Relaxed surfaces of Ti2Cu2GeSi (Pmn21)

Miller indices refer to the conventional cell with roughly a = 3.8 Å, b = 6.2 Å, c = 7.2 Å. A slab's termination, or an adsorbate's site, needn't be the most stable one. Unless it was free, the lattice is the bulk crystal's, which may come from another functional.

A (120) slab (16 Cu, 8 Ge, 8 Si and 16 Ti atoms), relaxed in RPBE:
48
Lattice="7.2992 0 0 0 9.9034 0 0 0 23.3574" pbc="T T F"
Ge 4.552 2.404 7.263
Si 6.392 7.371 7.367
Ti 5.871 4.803 7.69
Ti 5.06 9.72 7.718
Cu 4.076 6.928 7.917
Cu 6.884 1.872 7.953
Cu 3.241 4.341 8.077
Cu 0.427 9.237 8.143
Ge 0.913 3.842 8.414
Ti 1.276 6.511 8.534
Si 2.741 8.8 8.519
Ti 2.38 1.525 8.589
Si 6.421 0.426 9.826
Ge 4.525 5.368 9.86
Ti 4.957 2.718 10.02
Ti 5.98 7.729 10
Cu 6.879 4.815 10.337
Cu 4.082 9.865 10.312
Cu 3.185 7.295 10.517
Cu 0.462 2.262 10.587
Ti 1.316 9.36 10.897
Ti 2.322 4.349 10.959
Si 2.753 1.76 11.146
Ge 0.896 6.708 11.117
Si 6.403 3.369 12.212
Ge 4.545 8.325 12.241
Ti 5.971 0.78 12.398
Ti 4.966 5.672 12.461
Cu 4.111 2.867 12.77
Cu 6.835 7.737 12.84
Cu 3.229 0.314 13.02
Cu 0.433 5.167 13.045
Ti 1.308 2.411 13.338
Ti 2.33 7.304 13.358
Si 2.771 4.703 13.531
Ge 0.875 9.664 13.497
Ti 6.029 3.604 14.768
Si 6.39 6.233 14.838
Ti 4.925 8.521 14.823
Ge 4.562 1.287 14.944
Cu 4.077 5.795 15.214
Cu 6.89 0.788 15.281
Cu 3.235 3.257 15.405
Cu 0.427 8.105 15.44
Ti 1.41 5.313 15.639
Ti 2.221 0.326 15.667
Si 2.743 7.661 15.99
Ge 0.902 2.725 16.094

A (120) slab with H added as an adsorbate (16 Cu, 8 Ge, 1 H, 8 Si and 16 Ti atoms), relaxed in RPBE with the first 24 atoms held:
49
Lattice="7.2992 0 0 0 9.9034 0 0 0 23.3574" pbc="T T F"
Ge 4.552 2.404 6.013
Si 6.392 7.371 6.117
Ti 5.871 4.803 6.44
Ti 5.06 9.72 6.468
Cu 6.884 1.872 6.703
Cu 4.076 6.928 6.667
Cu 3.241 4.341 6.827
Cu 0.427 9.237 6.893
Ge 0.913 3.842 7.164
Ti 2.38 1.525 7.339
Ti 1.276 6.511 7.284
Si 2.741 8.8 7.269
Si 6.421 0.426 8.576
Ge 4.525 5.368 8.61
Ti 5.98 7.729 8.75
Ti 4.957 2.718 8.77
Cu 6.879 4.815 9.087
Cu 4.082 9.865 9.062
Cu 0.462 2.262 9.337
Cu 3.185 7.295 9.267
Ti 1.316 9.36 9.647
Ti 2.322 4.349 9.709
Si 2.753 1.76 9.896
Ge 0.896 6.708 9.867
Si 6.401 3.363 10.956
Ge 4.542 8.314 11
Ti 5.978 0.774 11.158
Ti 4.966 5.668 11.212
Cu 4.109 2.875 11.511
Cu 6.831 7.742 11.602
Cu 3.233 0.304 11.758
Cu 0.431 5.16 11.781
Ti 1.299 2.399 12.109
Ti 2.301 7.315 12.135
Ge 0.89 9.661 12.241
Si 2.767 4.707 12.279
Ti 6.043 3.595 13.511
Ge 4.564 1.32 13.648
Si 6.385 6.21 13.56
Ti 4.915 8.531 13.593
Cu 4.069 5.796 13.967
Cu 6.883 0.78 14.082
Cu 3.231 3.265 14.156
Cu 0.413 8.074 14.231
Ti 2.28 0.306 14.391
Ti 1.396 5.283 14.382
Si 2.75 7.651 14.768
H 6.484 9.134 14.8
Ge 0.914 2.713 14.87

A (120) slab with H added as an adsorbate (16 Cu, 8 Ge, 1 H, 8 Si and 16 Ti atoms), relaxed in RPBE with the first 24 atoms held:
49
Lattice="7.2992 0 0 0 9.9034 0 0 0 23.3574" pbc="T T F"
Ge 4.552 2.404 6.013
Si 6.392 7.371 6.117
Ti 5.871 4.803 6.44
Ti 5.06 9.72 6.468
Cu 6.884 1.872 6.703
Cu 4.076 6.928 6.667
Cu 3.241 4.341 6.827
Cu 0.427 9.237 6.893
Ge 0.913 3.842 7.164
Ti 2.38 1.525 7.339
Ti 1.276 6.511 7.284
Si 2.741 8.8 7.269
Si 6.421 0.426 8.576
Ge 4.525 5.368 8.61
Ti 5.98 7.729 8.75
Ti 4.957 2.718 8.77
Cu 6.879 4.815 9.087
Cu 4.082 9.865 9.062
Cu 0.462 2.262 9.337
Cu 3.185 7.295 9.267
Ti 1.316 9.36 9.647
Ti 2.322 4.349 9.709
Si 2.753 1.76 9.896
Ge 0.896 6.708 9.867
Si 6.407 3.37 10.963
Ge 4.536 8.319 10.999
Ti 5.96 0.775 11.148
Ti 4.974 5.67 11.191
Cu 4.114 2.869 11.516
Cu 6.834 7.745 11.589
Cu 3.221 0.31 11.775
Cu 0.439 5.172 11.806
Ti 1.313 2.41 12.089
Ti 2.319 7.303 12.162
Ge 0.873 9.68 12.235
Si 2.771 4.701 12.277
Ti 6.019 3.61 13.515
Si 6.41 6.243 13.589
Ti 4.914 8.523 13.588
Ge 4.548 1.295 13.689
Cu 4.113 5.808 13.886
Cu 6.877 0.811 14.017
Cu 3.227 3.268 14.155
Cu 0.381 8.16 14.161
Ti 2.196 0.356 14.423
Ti 1.427 5.341 14.418
Ge 0.892 2.75 14.841
Si 2.694 7.695 14.757
H 2.283 6.52 15.796
